Relaxed structures: Pm-3m SrMg(111) on I41/amd BaCu2O2(100)

2 cells of SrMg(111) on 1 of BaCu2O2(100), with [10-1] along [010]; the film is strained by −2.1% and −3.7% in the plane and +1.1% along its normal. The learned potential PET-MAD placed the film on the substrate, for up to three pairs of terminations. DFT then relaxed up to 6 Å on each side of the interface, with the rest of the substrate held and the rest of the film rigid, and the same atoms of each slab alone.

The interface (14 Ba, 28 Cu, 10 Mg, 28 O and 10 Sr atoms), relaxed in r2SCAN+rVV10:
90
Lattice="5.6927 0 0 0 10.027 0 0 0 44.8" pbc="T T F"
Cu 0.001 0.517 7.208
Ba 2.846 2.363 7.576
O 5.691 2.365 7.589
Ba 0.003 5.028 7.591
Cu 1.424 8.655 7.606
Cu 4.264 8.655 7.609
O 5.691 7.541 7.749
O 2.842 4.833 7.75
O 2.844 9.768 7.787
Cu 2.846 6.012 9.109
Cu 5.692 1.603 9.327
O 2.845 2.545 10.43
Cu 1.413 3.698 10.427
Cu 4.274 3.699 10.426
O 5.691 4.87 10.44
O 2.847 7.3 10.433
O 5.69 0.151 10.508
Ba 0 7.489 10.476
Ba 2.847 9.96 10.488
Cu 0 1.253 11.93
Cu 2.846 6.267 11.93
O 0 2.403 13.354
Ba 2.846 2.507 13.354
Ba 0 5.013 13.354
O 2.846 5.117 13.354
O 0 7.624 13.354
Cu 1.423 8.774 13.354
Cu 4.269 8.774 13.354
O 2.846 9.923 13.354
Cu 0 1.253 14.777
Cu 2.846 6.267 14.777
Ba 2.846 0 16.2
O 0 0.104 16.2
O 2.846 2.61 16.2
Cu 1.423 3.76 16.2
Cu 4.269 3.76 16.2
O 0 4.91 16.2
O 2.846 7.417 16.2
Ba 0 7.52 16.2
Cu 0 1.253 17.623
Cu 2.846 6.267 17.623
O 0 2.403 19.046
Ba 2.846 2.507 19.046
Ba 0 5.013 19.046
O 2.846 5.117 19.046
O 0 7.624 19.046
Cu 1.423 8.774 19.046
Cu 4.269 8.774 19.046
O 2.846 9.923 19.046
Cu 2.846 6.293 20.439
Cu 5.692 1.426 20.613
Cu 1.429 3.776 21.844
Cu 4.261 3.776 21.845
O 5.691 4.93 21.77
O 2.845 7.454 21.847
Ba 5.692 7.645 21.809
Ba 2.845 0.058 21.931
O 2.845 2.643 21.963
O 5.691 0.344 22.108
Cu 2.847 6.239 23.208
Cu 5.688 1.304 23.69
Ba 0.001 4.967 24.405
O 0 7.571 24.52
O 2.849 5.064 24.596
Cu 1.378 8.803 24.716
Cu 4.313 8.802 24.716
O 2.846 9.9 24.758
Ba 2.84 2.452 24.88
O 5.684 2.351 25.238
Cu 5.69 0.389 26.29
Mg 2.849 6.022 26.312
Mg 0 7.545 26.684
Sr 2.843 9.369 27.371
Sr 5.676 3.22 27.644
Mg 5.687 0.025 29.046
Mg 2.817 5.064 29.026
Sr 5.665 6.735 30.087
Sr 2.832 1.908 30.295
Mg 2.82 8.547 31
Mg 5.676 3.528 31.347
Sr 5.671 0.171 32.529
Sr 2.825 5.184 32.529
Mg 2.826 1.848 33.938
Mg 5.672 6.862 33.938
Sr 5.67 3.541 35.048
Sr 2.823 8.555 35.048
Mg 5.668 0.221 36.041
Mg 2.822 5.234 36.041
Sr 2.82 1.891 37.572
Sr 5.666 6.905 37.572

The strained slab of Pm-3m SrMg(111) alone (10 Mg and 10 Sr atoms), relaxed in r2SCAN+rVV10:
20
Lattice="5.6927 0 0 0 10.027 0 0 0 25.6" pbc="T T F"
Mg 2.824 5.396 7.025
Mg 5.67 6.625 7.649
Sr 2.823 8.71 8.446
Sr 5.667 3.253 8.46
Mg 2.818 5.231 9.959
Mg 5.669 0.013 10.091
Sr 2.821 1.871 11.128
Sr 5.665 6.786 11.174
Mg 2.819 8.546 12.063
Mg 5.667 3.478 12.236
Sr 5.666 0.166 13.52
Sr 2.82 5.179 13.52
Mg 2.82 1.844 14.929
Mg 5.667 6.857 14.929
Sr 5.664 3.536 16.04
Sr 2.818 8.55 16.04
Mg 5.663 0.216 17.032
Mg 2.816 5.229 17.032
Sr 2.814 1.887 18.563
Sr 5.661 6.9 18.563

The interface (14 Ba, 28 Cu, 10 Mg, 28 O and 10 Sr atoms), relaxed in r2SCAN+rVV10:
90
Lattice="5.6927 0 0 0 10.027 0 0 0 44.8" pbc="T T F"
Cu 0.001 0.517 7.251
Ba 2.846 2.363 7.62
O 5.691 2.365 7.632
Ba 0.003 5.028 7.634
Cu 1.424 8.655 7.649
Cu 4.264 8.655 7.653
O 2.842 4.833 7.794
O 5.691 7.541 7.793
O 2.844 9.768 7.83
Cu 2.846 6.012 9.152
Cu 5.692 1.603 9.371
O 2.845 2.545 10.474
Cu 1.413 3.698 10.47
Cu 4.274 3.699 10.47
O 5.691 4.87 10.484
O 2.847 7.3 10.476
Ba 0 7.489 10.519
Ba 2.847 9.96 10.531
O 5.69 0.151 10.552
Cu 0 1.253 11.974
Cu 2.846 6.267 11.974
O 0 2.403 13.397
Ba 2.846 2.507 13.397
Ba 0 5.013 13.397
O 2.846 5.117 13.397
O 0 7.624 13.397
Cu 1.423 8.774 13.397
Cu 4.269 8.774 13.397
O 2.846 9.923 13.397
Cu 0 1.253 14.82
Cu 2.846 6.267 14.82
Ba 2.846 0 16.243
O 0 0.104 16.243
O 2.846 2.61 16.243
Cu 1.423 3.76 16.243
Cu 4.269 3.76 16.243
O 0 4.91 16.243
O 2.846 7.417 16.243
Ba 0 7.52 16.243
Cu 0 1.253 17.667
Cu 2.846 6.267 17.667
O 0 2.403 19.09
Ba 2.846 2.507 19.09
Ba 0 5.013 19.09
O 2.846 5.117 19.09
O 0 7.624 19.09
Cu 1.423 8.774 19.09
Cu 4.269 8.774 19.09
O 2.846 9.923 19.09
Cu 5.675 1.302 20.538
Cu 2.829 6.214 20.548
Ba 2.796 0.026 21.903
O 0.063 4.905 21.912
Ba 5.634 7.567 21.912
O 5.646 0.198 21.984
O 2.907 2.621 22.015
Cu 1.474 3.737 21.956
Cu 4.329 3.758 21.975
O 2.808 7.344 21.979
Cu 0.05 1.431 23.348
Cu 2.929 6.202 23.418
O 2.457 9.799 24.509
Cu 1.618 7.955 24.587
Ba 0.26 4.93 24.671
Cu 3.938 8.737 24.701
O 3.138 5.052 24.821
Ba 3.076 2.446 24.94
O 5.421 7.657 24.872
O 0.201 2.262 24.99
Sr 0.55 0.032 26.057
Sr 3.528 6.487 26.713
Cu 5.678 2.752 27.229
Mg 3.436 9.935 28.375
Mg 0.575 4.864 28.52
Sr 3.438 3.215 29.357
Mg 0.58 1.454 29.554
Sr 0.633 8.077 29.554
Mg 3.479 6.431 30.53
Sr 3.45 9.889 31.836
Sr 0.61 4.723 31.978
Mg 3.455 3.125 33.093
Mg 0.609 8.138 33.093
Sr 0.608 1.44 34.246
Sr 3.454 6.454 34.246
Mg 0.608 4.776 35.666
Mg 3.455 9.789 35.666
Sr 3.453 3.081 36.735
Sr 0.607 8.094 36.735
Mg 0.606 1.373 37.566
Mg 3.453 6.386 37.566

The strained slab of Pm-3m SrMg(111) alone (10 Mg and 10 Sr atoms), relaxed in r2SCAN+rVV10:
20
Lattice="5.6927 0 0 0 10.027 0 0 0 24" pbc="T T F"
Sr 0.589 1.495 6.664
Sr 3.435 6.509 6.664
Mg 0.589 4.847 8.199
Mg 3.435 9.86 8.199
Sr 3.435 3.149 9.241
Sr 0.589 8.162 9.241
Mg 0.589 1.452 10.267
Mg 3.435 6.465 10.267
Sr 0.589 4.798 11.712
Sr 3.435 9.811 11.712
Mg 3.435 3.119 12.863
Mg 0.589 8.133 12.863
Sr 0.588 1.435 14.017
Sr 3.434 6.448 14.017
Mg 0.588 4.77 15.437
Mg 3.435 9.784 15.437
Sr 3.433 3.075 16.506
Sr 0.587 8.089 16.506
Mg 0.586 1.367 17.337
Mg 3.433 6.381 17.337
